Relaxed crystal structures

IrN2 (P21/c), relaxed in r2SCANh:
{"group": "P2_1/c", "cell": {"a": 4.816, "b": 4.884, "c": 4.857, "beta": 108}, "sites": [["Ir", "4e", 0.2323, 0.0004, 0.2199], ["N", "4e", 0.1848, 0.0972, 0.7998], ["N", "4e", 0.3247, 0.5868, 0.1583]]}
